Relaxed structures: Fm-3m Al(100) on P42/mnm CoGa3(001)

5 cells of Al(100) on 1 of CoGa3(001), with [031] along [100]; the film is strained by −2.0% and −2.0% in the plane and +2.4% along its normal. The learned potential PET-MAD placed the film on the substrate, for up to three pairs of terminations. DFT then relaxed up to 6 Å on each side of the interface, with the rest of the substrate held and the rest of the film rigid, and the same atoms of each slab alone.

The interface (Al30Co8Ga24), relaxed in r2SCAN+rVV10:
62
Lattice="6.1609 0 0 0 6.1609 0 0 0 35.84" pbc="T T F"
Ga 4.166 4.168 6.549
Ga 5.312 0.841 6.553
Ga 1.99 1.985 6.562
Ga 0.845 5.329 6.569
Ga 6.16 3.079 7.906
Ga 3.087 6.156 7.909
Co 4.025 2.134 7.97
Co 2.136 4.019 7.976
Ga 2.129 2.125 9.511
Ga 4.037 4.032 9.506
Ga 5.211 0.948 9.637
Ga 0.946 5.214 9.634
Ga 3.08 0 11.172
Co 0.956 0.956 11.172
Ga 0 3.08 11.172
Co 5.205 5.205 11.172
Ga 0.931 5.174 12.712
Ga 5.278 0.899 12.782
Ga 2.135 2.206 12.769
Ga 4.001 3.988 12.756
Ga 3.06 0.049 14.239
Co 4.007 2.15 14.32
Ga 0.106 2.814 14.437
Co 2.121 4.069 14.429
Ga 4.328 4.198 15.536
Ga 0.524 5.586 15.487
Ga 2.25 2.129 16.003
Ga 4.848 1.108 16.274
Ga 2.433 4.809 17.055
Ga 6.129 3.202 17.348
Co 0.96 0.834 17.489
Co 4.929 5.333 17.559
Al 3.031 0.204 18.945
Al 1.824 2.558 19.046
Al 5.431 1.244 19.113
Al 0.61 5.095 19.115
Al 4.215 3.802 19.193
Al 3.614 1.921 21.129
Al 6.118 3.178 21.142
Al 2.419 4.46 21.129
Al 1.166 0.739 21.185
Al 4.881 5.639 21.204
Al 3.022 0.107 23.206
Al 5.483 1.354 23.203
Al 1.802 2.575 23.19
Al 4.245 3.795 23.201
Al 0.552 5.033 23.2
Al 1.172 0.724 25.246
Al 3.636 1.956 25.246
Al 6.101 3.189 25.246
Al 2.404 4.421 25.246
Al 4.868 5.653 25.246
Al 3.017 0.107 27.295
Al 5.482 1.339 27.295
Al 1.785 2.571 27.295
Al 4.249 3.804 27.295
Al 0.553 5.036 27.295
Al 1.17 0.722 29.355
Al 3.634 1.954 29.355
Al 6.098 3.187 29.355
Al 2.402 4.419 29.355
Al 4.866 5.651 29.355

The strained slab of Fm-3m Al(100) alone (Al30), relaxed in r2SCAN+rVV10:
30
Lattice="6.1609 0 0 0 6.1609 0 0 0 24" pbc="T T F"
Al 3.021 0.109 6.988
Al 5.485 1.341 6.988
Al 1.789 2.574 6.988
Al 4.253 3.806 6.988
Al 0.556 5.038 6.988
Al 1.173 0.725 9.009
Al 3.637 1.957 9.009
Al 6.101 3.19 9.009
Al 2.405 4.422 9.009
Al 4.869 5.654 9.009
Al 3.021 0.109 11.015
Al 5.485 1.341 11.015
Al 1.789 2.574 11.015
Al 4.253 3.806 11.015
Al 0.557 5.038 11.015
Al 1.173 0.725 13.022
Al 3.637 1.958 13.022
Al 6.101 3.19 13.022
Al 2.405 4.422 13.022
Al 4.869 5.654 13.022
Al 3.018 0.108 15.071
Al 5.483 1.34 15.071
Al 1.786 2.572 15.071
Al 4.25 3.805 15.071
Al 0.554 5.037 15.071
Al 1.171 0.723 17.13
Al 3.635 1.956 17.13
Al 6.099 3.188 17.13
Al 2.403 4.42 17.13
Al 4.867 5.652 17.13

The interface (Al30Co8Ga24), relaxed in r2SCAN+rVV10:
62
Lattice="6.1609 0 0 0 6.1609 0 0 0 38.4" pbc="T T F"
Ga 0.005 3.085 7.381
Ga 3.074 6.155 7.385
Co 0.914 0.916 7.767
Co 5.244 5.245 7.762
Ga 5.142 1.018 9.073
Ga 1.009 5.152 9.086
Ga 2.148 2.14 9.22
Ga 4.022 4.021 9.229
Ga 0.003 3.071 10.737
Ga 3.083 6.16 10.74
Co 4.03 2.131 10.815
Co 2.131 4.029 10.817
Ga 5.228 0.933 12.43
Ga 2.147 2.147 12.353
Ga 4.013 4.013 12.353
Ga 0.933 5.228 12.43
Co 0.958 0.961 13.983
Ga 6.158 3.08 14.004
Co 5.202 5.201 13.983
Ga 3.079 6.16 13.991
Ga 5.181 0.953 15.484
Ga 0.977 5.21 15.485
Ga 2.131 2.109 15.645
Ga 4.033 4.058 15.652
Co 4.02 2.128 17.12
Co 2.139 4.035 17.121
Ga 0 3.077 17.244
Ga 3.077 0.002 17.395
Ga 2.072 2.154 18.741
Ga 4.083 4.007 18.746
Ga 5.35 1.052 18.822
Ga 0.792 5.113 18.812
Al 1.247 0.642 20.822
Al 6.14 3.087 20.765
Al 4.87 5.531 20.831
Al 3.7 1.854 20.888
Al 2.418 4.319 20.884
Al 3.057 0.005 22.86
Al 5.537 1.23 22.877
Al 1.817 2.477 22.869
Al 4.3 3.695 22.871
Al 0.58 4.942 22.874
Al 1.212 0.619 24.894
Al 3.677 1.853 24.893
Al 6.14 3.086 24.892
Al 2.441 4.317 24.893
Al 4.906 5.552 24.895
Al 3.059 0.005 26.93
Al 5.524 1.237 26.93
Al 1.827 2.47 26.93
Al 4.291 3.702 26.93
Al 0.595 4.934 26.93
Al 1.208 0.62 28.98
Al 3.672 1.852 28.98
Al 6.137 3.084 28.98
Al 2.44 4.317 28.98
Al 4.905 5.549 28.98
Al 3.057 0.003 31.039
Al 5.521 1.235 31.039
Al 1.825 2.467 31.039
Al 4.289 3.7 31.039
Al 0.593 4.932 31.039

The interface (Al30Co8Ga24), relaxed in r2SCAN+rVV10:
62
Lattice="6.1609 0 0 0 6.1609 0 0 0 38.4" pbc="T T F"
Ga 4.087 3.989 7.304
Ga 0.22 5.156 7.61
Ga 3.041 0.098 8.3
Ga 0.124 2.591 8.349
Co 2.072 4.083 8.618
Co 4.018 2.149 8.765
Ga 2.092 2.106 10.093
Ga 4.053 4.075 10.126
Ga 5.223 0.882 10.247
Ga 0.975 5.18 10.338
Ga 3.079 0.009 11.77
Co 0.956 0.956 11.843
Ga 6.143 3.065 11.758
Co 5.202 5.205 11.851
Ga 5.228 0.933 13.379
Ga 0.933 5.228 13.379
Ga 2.147 2.147 13.456
Ga 4.013 4.013 13.456
Co 4.047 2.112 14.991
Co 2.117 4.037 14.968
Ga 6.128 3.161 15.121
Ga 3.138 6.117 15.143
Ga 2.054 2.036 16.427
Ga 5.311 0.936 16.575
Ga 3.95 3.91 16.68
Ga 1.062 5.194 16.764
Co 5.257 5.246 18.065
Co 0.968 1.013 18.265
Ga 0.103 3.256 18.589
Ga 2.859 5.494 18.659
Ga 2.752 2.524 18.914
Ga 4.897 1.079 19.177
Al 5.775 5.142 20.584
Al 0.873 1.502 20.8
Al 2.093 4.041 20.939
Al 4.489 2.786 21.046
Al 3.284 0.284 21.112
Al 5.171 0.924 22.949
Al 0.241 3.376 22.913
Al 1.386 5.857 22.933
Al 2.676 2.167 22.982
Al 3.945 4.641 22.969
Al 3.296 0.32 24.993
Al 0.827 1.552 24.995
Al 4.536 2.775 24.989
Al 2.06 4.033 24.991
Al 5.763 5.249 25
Al 5.144 0.939 27.046
Al 2.679 2.171 27.046
Al 0.215 3.403 27.046
Al 3.912 4.635 27.046
Al 1.447 5.867 27.046
Al 3.293 0.324 29.095
Al 0.828 1.556 29.095
Al 4.525 2.788 29.095
Al 2.061 4.02 29.095
Al 5.757 5.253 29.095
Al 5.142 0.941 31.155
Al 2.677 2.173 31.155
Al 0.213 3.405 31.155
Al 3.909 4.637 31.155
Al 1.445 5.869 31.155
